Relaxed point defects in Bi25GaO39 (P1)

Each is one defect in a periodic cell, named by the atoms that it adds and removes. Nearby atoms may have rearranged, and its site needn't be the most stable one. Unless it was free, the lattice is the bulk crystal's, which may come from another functional.

One interstitial Ga atom (Bi50Ga3O78, charge +3), loosely relaxed in r2SCAN:
131
Lattice="5.8834 8.3751 -0.0435 -0.0551 -0.1113 14.4032 11.8738 -8.4219 0.0035" pbc="T T T"
Bi 0.066 0.035 0.011
Bi 10.899 3.194 0.085
Bi 13.937 -5.223 0.169
Bi 4.983 -1.363 0.248
Bi 13.89 -1.335 0.331
O 8.771 2.618 0.415
O 11.776 -5.762 0.472
Ga 8.101 -3.278 1.348
Ga 5.019 5.028 1.33
O 10.48 5.049 1.291
O 9.216 -6.492 1.357
O 9.992 -3.314 1.391
O 13.523 -3.337 1.363
O 16.357 -1.597 1.377
O 7.425 -1.519 1.369
O 6.214 1.808 1.379
O 6.891 4.948 1.393
O 4.612 -0.665 2.198
O 13.364 -0.596 2.238
Bi 10.902 -5.437 2.321
Bi 13.207 1.674 2.305
Bi 7.832 2.969 2.252
Bi 10.943 -1.567 2.542
Bi 4.275 1.516 2.479
Bi 7.835 6.863 2.656
O 7.435 -4.257 2.816
O 4.3 4.138 2.818
O 11.618 -7.544 3.036
O 8.624 0.895 3.016
O 10.584 2.917 3.115
O 13.395 -5.503 3.188
Bi 5.126 -3.394 3.429
Bi 7.168 -0.559 3.368
Bi 14.041 -3.507 3.457
Bi 16.168 -0.705 3.521
O 8.972 -1.969 3.758
O 11.832 -2.899 3.872
O 8.823 5.46 3.875
O 2.656 0.195 4.047
O 5.598 1.463 4.127
O 14.354 1.7 4.083
O 6.113 6.581 4.063
O 10.909 -0.103 4.665
Bi 1.204 1.518 4.746
Bi 8.724 -4.15 4.777
Bi 9.981 1.857 4.843
Bi 5.828 4.437 4.871
Ga 9.53 -1.165 5.338
O 7.142 -3.214 5.753
O 16.074 0.071 5.777
O 11.942 2.278 5.843
O 4.156 5.271 5.838
O 8.076 -0.208 5.926
O 3.102 2.24 5.882
O 10.134 4.362 5.983
O 13.073 -4.18 6.087
Bi 4.815 0.975 6.138
Bi 13.79 0.973 6.072
Bi 8.939 6.091 6.226
Bi 12.259 -2.244 6.336
O 10.109 -2.596 6.355
O 7.187 5.005 6.563
O 8.758 -5.614 6.815
O 5.718 2.747 6.786
Bi 11.837 4.006 7.195
Bi 16.562 -1.305 7.265
Bi 2.909 3.91 7.3
Bi 7.823 2.721 7.527
Bi 10.915 -5.809 7.585
O 14.566 -1.861 7.733
O 5.603 -1.729 7.725
Bi 7.659 -1.252 7.834
Bi 1.884 0.484 8.319
Bi 10.848 0.549 8.293
O 13.209 -5.9 8.548
O 12.035 -2.525 8.511
O 16.488 0.676 8.508
O 7.381 0.765 8.546
O 10.256 2.552 8.537
O 8.916 6.002 8.5
O 3.93 0.823 8.583
O 12.906 0.796 8.592
O 10.304 -4.979 9.396
O 7.275 3.428 9.404
Bi 4.734 -1.553 9.696
Bi 13.784 -1.613 9.708
Bi 10.183 -2.813 9.786
Bi 7.066 5.595 9.76
Bi 13.742 2.682 9.883
Bi 4.817 2.704 9.969
O 14.476 -3.611 10.198
O 5.542 -3.508 10.174
O 10.321 -0.121 10.209
O 1.397 -0.14 10.251
O 16.097 -1.411 10.406
O 7.238 -1.312 10.355
Bi 16.742 0.539 10.77
Bi 7.799 0.651 10.829
Bi 10.118 3.432 10.901
Bi 13.11 -4.983 11.011
O 14.618 1.231 11.122
O 5.698 1.251 11.196
O 8.537 5.519 11.241
O 8.663 -4.046 11.325
O 11.631 -2.886 11.285
O 12.055 2.374 11.323
O 5.622 4.33 11.347
O 3.162 2.373 11.403
Bi 2.936 0.282 12.143
Bi 11.834 0.305 12.057
Bi 7.301 -2.81 12.317
Bi 4.242 5.569 12.323
O 13.289 -4.057 13.025
O 9.15 -1.818 13.004
O 10.172 1.172 12.99
O 10.267 4.371 12.953
O 6.106 6.557 12.99
O 1.28 1.178 13.05
O 16.068 0.213 13.192
O 7.219 0.257 13.165
Bi 7.835 5.128 13.321
Bi 10.861 -3.262 13.372
Bi 8.93 -6.33 13.494
Bi 5.887 2.071 13.557
O 4.247 0.827 13.947
O 13.141 0.863 13.894
O 2.794 -1.47 14.102
O 7.449 -4.21 14.189
O 11.702 -1.515 14.176
O 4.376 4.086 14.168
Bi 8.919 -0.044 14.361

One interstitial Ga atom (Bi50Ga3O78, charge +1), loosely relaxed in r2SCAN:
131
Lattice="5.8834 8.3751 -0.0435 -0.0551 -0.1113 14.4032 11.8738 -8.4219 0.0035" pbc="T T T"
Bi 8.935 -0.039 0.022
Bi 13.859 -5.255 0.145
Bi 0.048 0.054 0.086
Bi 10.903 3.14 0.155
Bi 5.029 -1.372 0.297
Bi 13.827 -1.361 0.278
O 11.734 -5.746 0.449
O 8.748 2.63 0.448
Ga 8.017 -3.366 1.318
O 13.499 -3.352 1.312
O 16.409 -1.589 1.304
O 6.204 1.814 1.319
O 15.05 1.834 1.312
O 10.515 5.04 1.316
O 9.887 -3.462 1.404
O 7.511 -1.564 1.369
Ga 5.093 5.052 1.386
O 6.958 4.931 1.471
O 4.498 -0.652 2.194
O 13.329 -0.67 2.186
Bi 10.785 -5.397 2.286
Bi 7.819 2.928 2.292
Bi 4.278 1.535 2.418
Bi 13.125 1.538 2.407
Bi 10.836 -1.454 2.692
Bi 7.887 6.922 2.683
O 7.282 -4.208 2.828
O 4.338 4.223 2.876
O 11.668 -7.546 3.002
O 8.693 0.801 3
O 13.434 -5.456 3.137
O 10.422 2.929 3.135
Bi 14.019 -3.451 3.421
Bi 5.167 -3.452 3.462
Bi 16.164 -0.614 3.543
Bi 7.307 -0.651 3.572
O 11.755 -2.915 3.875
O 8.777 5.506 3.94
O 11.54 0.216 4.037
O 2.689 0.263 4.026
O 5.633 1.516 4.029
O 14.472 1.511 4.004
O 9.133 -1.798 4.125
O 6.129 6.647 4.095
Bi 1.246 1.606 4.721
Bi 10.12 1.58 4.738
Bi 5.872 4.558 4.83
Bi 8.836 -3.908 4.856
O 16.059 0.17 5.717
O 7.182 -3.056 5.821
O 7.253 0.135 5.794
O 3.144 2.319 5.786
O 12.002 2.315 5.786
O 4.164 5.364 5.768
O 13.093 -4.041 5.956
Bi 4.918 0.939 5.982
Bi 13.792 0.895 5.97
O 10.15 4.333 5.964
Bi 11.908 -2.309 6.175
Bi 8.997 6.077 6.231
O 10.173 -3.41 6.578
O 7.202 5.062 6.625
O 8.698 -5.709 6.844
O 5.705 2.684 6.851
Bi 16.585 -1.272 7.219
Bi 2.934 3.992 7.158
Bi 11.827 3.951 7.198
Bi 7.739 -1.227 7.299
Bi 10.784 -5.74 7.477
Bi 7.81 2.662 7.481
O 14.496 -1.619 7.629
O 5.753 -1.772 7.739
Bi 1.898 0.546 8.311
Bi 10.757 0.551 8.251
O 11.871 -2.286 8.477
O 7.584 0.71 8.544
O 16.52 0.669 8.517
O 10.32 2.584 8.537
O 9.168 5.823 8.508
O 13.371 -5.843 8.582
O 12.805 0.749 8.627
O 3.97 0.653 8.68
O 10.29 -4.982 9.366
O 7.319 3.389 9.389
Bi 13.533 -1.343 9.527
Ga 4.359 5.379 9.603
Bi 7.317 5.564 9.633
Bi 10.068 -2.824 9.74
Bi 4.976 -1.566 9.699
Bi 4.849 2.428 9.825
Bi 13.695 2.692 9.927
O 14.349 -3.442 10.067
O 1.353 -0.134 10.212
O 10.24 -0.127 10.165
O 5.666 -3.569 10.286
O 7.332 -1.423 10.409
O 16.007 -1.362 10.573
Bi 10.858 -7.784 10.77
Bi 7.931 0.546 10.758
Bi 13.154 -4.965 10.902
Bi 10.142 3.42 10.942
O 14.615 1.211 11.088
O 11.515 -2.883 11.248
O 5.754 1.114 11.163
O 5.254 4.5 11.171
O 3.151 2.299 11.251
O 8.593 5.422 11.295
O 8.637 -4.094 11.364
O 12.062 2.341 11.385
Bi 2.911 0.255 12.116
Bi 11.8 0.258 12.112
Bi 7.24 -2.849 12.314
Bi 4.252 5.647 12.658
O 13.324 -4.079 12.965
O 9.11 -1.872 13.026
O 10.142 1.134 13.016
O 1.284 1.17 13.044
O 10.269 4.308 13.01
O 6.166 6.521 13.119
O 7.183 0.17 13.247
O 16.066 0.19 13.241
Bi 10.82 -3.288 13.314
Bi 7.914 5.074 13.385
Bi 8.9 -6.356 13.54
Bi 5.949 1.99 13.503
O 4.255 0.819 13.883
O 13.111 0.804 13.878
O 11.676 -1.512 14.042
O 2.861 -1.512 14.104
O 7.363 -4.325 14.175
O 4.496 4.077 14.217

One interstitial Ga atom (Bi50Ga3O78, charge +2, atomic moments summing to 0.7 μB), loosely relaxed in r2SCAN:
131
Lattice="5.8834 8.3751 -0.0435 -0.0551 -0.1113 14.4032 11.8738 -8.4219 0.0035" pbc="T T T"
Bi 8.928 -0.039 0.022
Bi 0.062 0.081 0.077
Bi 13.867 -5.251 0.152
Bi 10.897 3.143 0.155
Bi 5.047 -1.375 0.299
Bi 13.805 -1.351 0.285
O 11.742 -5.747 0.443
O 8.748 2.628 0.451
Ga 8.025 -3.372 1.313
O 13.495 -3.35 1.308
O 16.419 -1.587 1.294
O 6.206 1.818 1.313
O 15.06 1.822 1.307
O 10.516 5.042 1.316
O 9.896 -3.464 1.388
O 7.511 -1.571 1.366
Ga 5.118 5.058 1.402
O 6.977 4.937 1.472
O 4.504 -0.651 2.191
O 13.32 -0.669 2.192
Bi 10.791 -5.396 2.284
Bi 7.823 2.926 2.298
Bi 4.281 1.535 2.417
Bi 13.133 1.541 2.408
Bi 2.018 -1.452 2.718
Bi 10.84 -1.452 2.699
O 7.296 -4.212 2.826
O 4.339 4.232 2.875
O 11.674 -7.545 2.997
O 8.695 0.8 3
O 13.432 -5.452 3.133
O 10.422 2.926 3.133
Bi 14.024 -3.449 3.412
Bi 5.168 -3.455 3.463
Bi 16.176 -0.626 3.515
Bi 7.307 -0.655 3.568
O 11.758 -2.92 3.885
O 8.79 5.51 3.94
O 11.543 0.214 4.049
O 2.699 0.269 4.023
O 5.638 1.521 4.024
O 14.481 1.502 4.009
O 9.133 -1.796 4.128
O 6.134 6.644 4.082
Bi 1.248 1.603 4.71
Bi 10.112 1.577 4.734
Bi 8.831 -3.908 4.844
Bi 5.867 4.561 4.834
O 16.093 0.142 5.72
O 7.179 -3.057 5.819
O 7.232 0.129 5.798
O 3.137 2.331 5.788
O 12.003 2.312 5.788
O 4.166 5.375 5.777
O 13.108 -4.044 5.986
Bi 4.925 0.937 5.969
Bi 13.765 0.92 5.964
O 10.148 4.326 5.971
Bi 11.908 -2.31 6.164
Bi 8.99 6.07 6.222
O 10.182 -3.412 6.571
O 7.196 5.065 6.62
O 8.701 -5.701 6.831
O 5.7 2.676 6.86
Bi 16.577 -1.232 7.223
Bi 2.945 3.981 7.162
Bi 11.825 3.96 7.201
Bi 7.731 -1.234 7.3
Bi 10.786 -5.711 7.462
Bi 7.801 2.667 7.486
O 5.743 -1.79 7.746
O 14.556 -1.685 7.738
Bi 10.729 0.545 8.237
Bi 1.902 0.547 8.315
O 11.857 -2.259 8.47
O 7.587 0.709 8.543
O 16.517 0.687 8.494
O 10.327 2.581 8.544
O 9.137 5.853 8.518
O 13.384 -5.841 8.564
O 12.796 0.719 8.601
O 3.975 0.647 8.68
O 10.294 -4.983 9.363
O 7.311 3.397 9.389
Bi 13.475 -1.309 9.547
Bi 7.307 5.569 9.622
Bi 10.065 -2.828 9.746
Bi 4.98 -1.572 9.712
Bi 4.832 2.392 9.8
Ga 4.261 5.386 9.769
Bi 13.69 2.693 9.923
O 14.33 -3.453 10.045
O 1.344 -0.151 10.201
O 10.24 -0.131 10.159
O 5.662 -3.578 10.286
O 7.329 -1.433 10.404
O 15.998 -1.349 10.533
Bi 10.857 -7.758 10.746
Bi 7.933 0.536 10.75
Bi 13.158 -4.989 10.928
Bi 10.14 3.403 10.938
O 5.747 1.1 11.138
O 14.618 1.205 11.069
O 11.526 -2.901 11.243
O 3.16 2.289 11.248
O 5.191 4.529 11.176
O 8.579 5.42 11.278
O 8.633 -4.102 11.357
O 12.064 2.336 11.383
Bi 2.919 0.241 12.127
Bi 11.789 0.258 12.122
Bi 7.233 -2.856 12.311
Bi 4.267 5.681 12.749
O 13.36 -4.077 12.957
O 9.108 -1.874 13.016
O 10.133 1.14 13.017
O 1.291 1.185 13.032
O 10.259 4.311 13.005
O 6.191 6.535 13.122
O 7.178 0.168 13.243
O 16.087 0.195 13.208
Bi 10.807 -3.283 13.319
Bi 7.932 5.073 13.396
Bi 8.897 -6.356 13.541
Bi 5.954 1.985 13.508
O 4.255 0.82 13.877
O 13.111 0.798 13.882
O 11.663 -1.506 14.042
O 2.878 -1.505 14.086
O 7.373 -4.334 14.17
O 4.522 4.085 14.227

One interstitial Bi atom (Bi51Ga2O78, charge +5), loosely relaxed in r2SCAN:
131
Lattice="5.8834 8.3751 -0.0435 -0.0551 -0.1113 14.4032 11.8738 -8.4219 0.0035" pbc="T T T"
Bi 0.123 -0.068 0.016
Bi 13.905 -5.227 0.052
Bi 8.786 0.199 0.052
Bi 5.004 -1.367 0.271
Bi 14.071 -1.31 0.311
Bi 10.863 3.11 0.305
O 11.711 -5.629 0.395
O 8.724 2.703 0.456
Ga 8.095 -3.251 1.243
O 13.489 -3.321 1.214
O 9.979 -3.364 1.31
O 7.458 -1.494 1.264
O 6.202 1.832 1.263
O 6.882 4.931 1.332
Ga 5.017 5.037 1.281
O 10.488 5.092 1.341
O 9.282 -6.564 1.423
O 16.378 -1.59 1.406
O 4.498 -0.645 2.165
O 13.422 -0.629 2.198
Bi 10.915 -5.397 2.31
Bi 7.725 2.991 2.28
Bi 4.261 1.549 2.351
Bi 13.199 1.557 2.363
Bi 2.057 -1.418 2.725
Bi 10.878 -1.377 2.66
O 7.417 -4.031 2.836
O 4.325 4.178 2.796
O 8.679 0.873 2.938
O 11.708 -7.51 2.97
O 13.436 -5.446 3.031
O 10.554 2.968 3.181
Bi 14.092 -3.459 3.318
Bi 5.141 -3.37 3.482
Bi 7.269 -0.58 3.488
Bi 16.261 -0.63 3.534
O 11.762 -2.869 3.844
O 5.642 1.515 3.947
O 8.812 5.494 3.914
O 9.118 -1.74 4.032
O 2.742 0.28 3.996
O 11.559 0.255 4.045
O 14.373 1.714 4.117
O 6.185 6.663 4.091
Bi 8.773 -3.836 4.657
Bi 10.082 1.586 4.705
Bi 1.304 1.653 4.677
Bi 5.861 4.521 4.783
O 7.199 0.142 5.719
O 3.181 2.386 5.677
O 4.186 5.385 5.711
O 13.207 -4.099 5.76
O 7.159 -3.155 5.815
O 16.188 0.164 5.841
Bi 13.691 0.853 5.931
Bi 4.887 0.96 5.891
Bi 12.07 -2.356 6.011
O 10.136 4.304 6.039
O 11.835 2.051 6.193
Bi 8.966 6.058 6.23
O 10.308 -3.399 6.579
O 7.205 4.972 6.566
O 5.665 2.763 6.681
O 8.662 -5.918 7.033
Bi 2.942 4.005 7.098
Bi 10.766 -6.16 7.249
Bi 16.663 -1.342 7.24
Bi 7.614 -1.162 7.276
Bi 11.813 3.984 7.273
Bi 7.715 2.709 7.359
O 5.645 -1.827 7.694
O 14.649 -1.763 7.678
Bi 1.924 0.464 8.298
O 12.342 -2.775 8.366
Bi 10.805 0.598 8.369
O 7.332 0.736 8.435
O 16.56 0.543 8.541
O 8.919 6.052 8.542
O 13.489 -5.892 8.58
O 3.967 0.652 8.667
O 10.284 2.571 8.695
Bi 10.359 -3.177 8.784
O 12.746 0.706 9.045
O 10.424 -5.194 9.175
O 7.211 3.347 9.301
Bi 13.884 -1.623 9.647
Bi 4.746 -1.446 9.591
Bi 4.6 2.71 9.844
Bi 7.056 5.504 9.774
Bi 13.787 2.566 9.852
O 14.556 -3.635 10.22
O 1.368 -0.2 10.212
O 5.425 -3.496 10.259
O 16.14 -1.453 10.422
O 10.02 0.007 10.368
O 7.397 -1.151 10.5
Bi 7.595 1.042 10.608
Bi 13.11 -5.059 10.762
Bi 16.827 0.492 10.77
Bi 9.991 3.422 10.936
O 8.529 -3.764 11.115
O 11.146 -2.62 11.144
O 5.512 1.251 11.078
Bi 9.241 -1.774 11.228
O 14.708 1.264 11.181
O 3.042 2.316 11.341
O 5.541 4.243 11.28
O 8.515 5.27 11.261
O 12.259 2.744 11.567
Bi 2.915 0.207 12.125
Bi 4.188 5.517 12.249
Bi 6.678 -3.487 12.347
Bi 12.032 0.395 12.311
O 13.196 -4.085 12.881
O 1.236 1.088 13.001
O 10.385 4.275 13.045
O 6.092 6.45 13.021
O 7.234 0.444 13.052
O 9.151 -1.783 13.245
O 10.318 1.191 13.19
O 16.101 0.166 13.252
Bi 7.801 5.07 13.432
Bi 11.095 -3.317 13.542
Bi 5.802 2.114 13.466
Bi 9.128 -6.322 13.623
O 11.929 -1.422 13.911
O 4.198 0.831 13.89
O 13.292 0.873 13.99
O 2.805 -1.498 14.056
O 7.389 -4.424 14.243
O 4.285 4.086 14.167

One interstitial Bi atom (Bi51Ga2O78, charge +3), loosely relaxed in r2SCAN:
131
Lattice="5.8834 8.3751 -0.0435 -0.0551 -0.1113 14.4032 11.8738 -8.4219 0.0035" pbc="T T T"
Bi 8.949 -0.019 -0.019
Bi 13.866 -5.023 0.133
Bi 17.422 -0.151 0.051
Bi 10.889 3.084 0.095
Bi 13.756 -1.326 0.212
Bi 5.398 -1.641 0.318
O 11.756 -5.763 0.4
O 8.725 2.595 0.438
Bi 2.757 0.341 0.578
O 13.416 -3.301 1.347
O 15.058 1.773 1.288
Ga 5.039 5.025 1.29
O 9.872 -3.49 1.427
Ga 8.013 -3.445 1.366
O 7.401 -1.661 1.412
O 16.318 -1.614 1.362
O 6.131 2.01 1.394
O 6.905 4.982 1.448
O 10.63 4.97 1.373
O 4.487 -0.495 1.833
Bi 10.802 -5.44 2.225
O 13.279 -0.691 2.151
Bi 7.868 2.997 2.296
Bi 13.137 1.489 2.455
Bi 10.854 -1.47 2.697
Bi 4.379 1.906 2.705
O 4.346 4.178 2.837
O 7.325 -4.254 2.921
Bi 7.734 6.799 2.893
O 8.656 0.836 3.036
O 11.67 -7.607 3.075
O 13.49 -5.454 3.162
O 10.453 2.882 3.168
Bi 5.232 -3.534 3.542
Bi 13.956 -3.42 3.478
Bi 7.304 -0.607 3.691
Bi 16.122 -0.6 3.704
O 11.77 -2.918 3.919
O 11.553 0.193 4.041
O 14.53 1.358 4.032
O 8.761 5.403 4.025
O 9.13 -1.773 4.136
O 2.692 0.218 4.069
O 5.753 1.621 4.221
O 6.11 6.624 4.28
Bi 1.267 1.588 4.729
Bi 10.116 1.532 4.758
Bi 8.895 -3.887 4.879
Bi 5.922 4.505 5.049
O 7.204 -3.062 5.817
O 7.328 0.128 5.842
O 16.148 0.132 5.841
O 12.03 2.3 5.777
O 3.174 2.338 5.865
O 4.214 5.357 5.907
O 13.17 -3.999 5.967
O 10.179 4.313 6.023
Bi 13.778 0.919 6.05
Bi 4.931 0.993 6.179
Bi 3.161 -2.303 6.339
Bi 11.955 -2.286 6.278
O 10.198 -3.365 6.635
O 7.248 5.049 6.723
O 8.694 -5.656 6.82
O 5.764 2.757 6.943
Bi 11.89 3.936 7.199
Bi 2.927 4.036 7.254
Bi 7.74 -1.251 7.351
Bi 16.57 -1.22 7.401
Bi 10.804 -5.721 7.471
Bi 7.908 2.658 7.519
O 5.712 -1.762 7.696
O 14.544 -1.739 7.704
Bi 1.915 0.627 8.226
Bi 10.804 0.527 8.281
O 13.245 -5.791 8.507
O 11.995 -2.409 8.529
O 16.375 0.736 8.542
O 10.334 2.561 8.529
O 7.587 0.71 8.555
O 12.848 0.744 8.626
O 3.951 0.802 8.64
O 9.075 5.9 8.555
O 10.312 -4.981 9.365
O 7.386 3.395 9.412
Bi 13.719 -1.492 9.648
Bi 10.102 -2.837 9.678
Bi 4.924 -1.555 9.656
Bi 7.16 5.546 9.651
Bi 13.694 2.642 9.875
Bi 4.902 2.723 9.886
O 14.437 -3.512 10.146
O 1.329 -0.01 10.138
O 5.628 -3.538 10.244
O 10.232 -0.095 10.193
O 7.291 -1.4 10.404
O 16.143 -1.397 10.372
Bi 16.678 0.587 10.737
Bi 13.06 -4.896 10.847
Bi 7.88 0.58 10.755
Bi 10.135 3.421 10.909
O 14.561 1.189 11.086
O 5.732 1.267 11.141
O 11.506 -2.883 11.23
O 3.112 2.425 11.226
O 8.66 -4.093 11.307
O 12.03 2.344 11.345
O 5.655 4.347 11.295
O 8.512 5.563 11.258
Bi 2.97 0.32 11.683
Bi 11.754 0.237 12.048
Bi 7.239 -2.847 12.183
Bi 4.204 5.559 12.2
O 13.202 -3.971 12.937
O 9.061 -1.839 12.972
O 10.085 1.113 12.972
O 10.221 4.288 12.989
O 1.508 0.835 13.11
O 6.011 6.492 13.104
O 15.811 0.1 13.155
Bi 10.761 -3.284 13.28
O 7.118 0.203 13.321
Bi 7.8 5.101 13.267
Bi 8.772 -6.319 13.538
Bi 5.954 2.064 13.544
O 4.256 0.82 13.68
O 13.004 0.826 13.898
O 3.014 -1.603 14
O 11.597 -1.495 14.015
O 7.324 -4.368 14.216
O 4.315 4.08 14.172

One interstitial Bi atom (Bi51Ga2O78, charge +4, atomic moments summing to 0.9 μB), loosely relaxed in r2SCAN:
131
Lattice="5.8834 8.3751 -0.0435 -0.0551 -0.1113 14.4032 11.8738 -8.4219 0.0035" pbc="T T T"
Bi 0.121 -0.044 0.02
Bi 13.913 -5.233 0.061
Bi 8.773 0.117 0.071
Bi 5.009 -1.374 0.273
Bi 14.053 -1.314 0.3
Bi 10.828 3.071 0.29
O 11.732 -5.682 0.408
O 8.696 2.696 0.447
O 13.507 -3.328 1.222
O 9.956 -3.409 1.347
Ga 8.079 -3.29 1.254
O 7.439 -1.532 1.286
O 6.2 1.816 1.28
O 6.89 4.929 1.348
Ga 5.027 5.036 1.284
O 10.486 5.078 1.324
O 9.274 -6.568 1.415
O 16.386 -1.591 1.407
O 4.492 -0.656 2.165
O 13.407 -0.631 2.185
Bi 10.903 -5.395 2.301
Bi 7.729 2.983 2.283
Bi 4.26 1.538 2.365
Bi 13.196 1.558 2.366
Bi 2.047 -1.423 2.716
Bi 10.872 -1.397 2.664
O 4.33 4.175 2.797
O 7.404 -4.064 2.854
O 11.715 -7.523 2.974
O 13.452 -5.45 3.041
O 8.675 0.86 2.958
O 10.513 2.964 3.162
Bi 14.1 -3.461 3.325
Bi 5.134 -3.38 3.467
Bi 7.27 -0.589 3.524
Bi 16.258 -0.632 3.535
O 11.768 -2.872 3.856
O 8.807 5.499 3.908
O 9.127 -1.749 4.043
O 11.554 0.247 4.035
O 2.74 0.273 3.997
O 5.64 1.498 3.96
O 14.392 1.691 4.103
O 6.183 6.665 4.089
Bi 8.772 -3.839 4.684
Bi 1.303 1.645 4.676
Bi 10.092 1.589 4.709
Bi 5.869 4.526 4.786
O 7.217 0.14 5.728
O 3.179 2.374 5.702
O 4.19 5.39 5.709
O 13.208 -4.097 5.769
O 7.169 -3.101 5.811
O 16.205 0.177 5.836
Bi 13.685 0.879 5.937
Bi 4.904 0.971 5.923
Bi 12.058 -2.362 6.033
O 10.138 4.333 6.026
O 11.891 2.152 6.064
Bi 8.972 6.085 6.234
O 10.312 -3.408 6.61
O 7.201 5.007 6.561
O 5.684 2.787 6.673
O 8.678 -5.881 6.999
Bi 2.941 4.009 7.107
Bi 16.672 -1.328 7.234
Bi 10.774 -6.134 7.255
Bi 7.616 -1.156 7.305
Bi 11.814 3.995 7.258
Bi 7.739 2.743 7.358
O 5.633 -1.799 7.695
O 14.662 -1.76 7.678
Bi 1.945 0.487 8.304
O 12.365 -2.794 8.388
Bi 10.797 0.595 8.396
O 7.334 0.783 8.405
O 16.556 0.552 8.536
O 8.924 6.047 8.528
O 13.482 -5.871 8.572
O 10.325 2.613 8.623
O 3.984 0.683 8.677
Bi 10.386 -3.164 8.863
O 12.789 0.703 8.939
O 10.403 -5.201 9.193
O 7.237 3.375 9.3
Bi 13.895 -1.595 9.643
Bi 4.776 -1.45 9.62
Bi 13.799 2.598 9.85
Bi 7.078 5.532 9.763
Bi 4.597 2.751 9.865
O 14.573 -3.614 10.227
O 1.377 -0.179 10.213
O 5.428 -3.504 10.257
O 16.143 -1.433 10.432
O 7.21 -1.134 10.383
O 10.095 0.159 10.361
Bi 7.558 1.005 10.591
Bi 10.94 -7.858 10.807
Bi 13.109 -5.016 10.772
Bi 9.989 3.393 10.893
O 5.492 1.283 11.1
O 8.495 -3.862 11.179
O 11.152 -2.718 11.163
O 14.698 1.265 11.169
Bi 9.174 -1.762 11.256
O 3.034 2.337 11.341
O 5.551 4.26 11.291
O 8.526 5.295 11.258
O 12.206 2.702 11.542
Bi 2.926 0.227 12.12
Bi 12.007 0.398 12.269
Bi 4.205 5.536 12.264
Bi 6.664 -3.518 12.356
O 13.219 -4.089 12.885
O 1.246 1.097 13.006
O 10.359 4.228 13.026
O 6.103 6.469 13.021
O 7.22 0.373 13.067
O 16.102 0.17 13.244
O 10.301 1.141 13.204
O 9.141 -1.876 13.33
Bi 7.808 5.076 13.411
Bi 11.091 -3.323 13.482
Bi 5.835 2.099 13.482
Bi 9.108 -6.325 13.615
O 11.929 -1.443 13.884
O 4.207 0.84 13.893
O 2.817 -1.498 14.044
O 13.28 0.864 13.967
O 4.316 4.081 14.163
O 7.363 -4.463 14.253
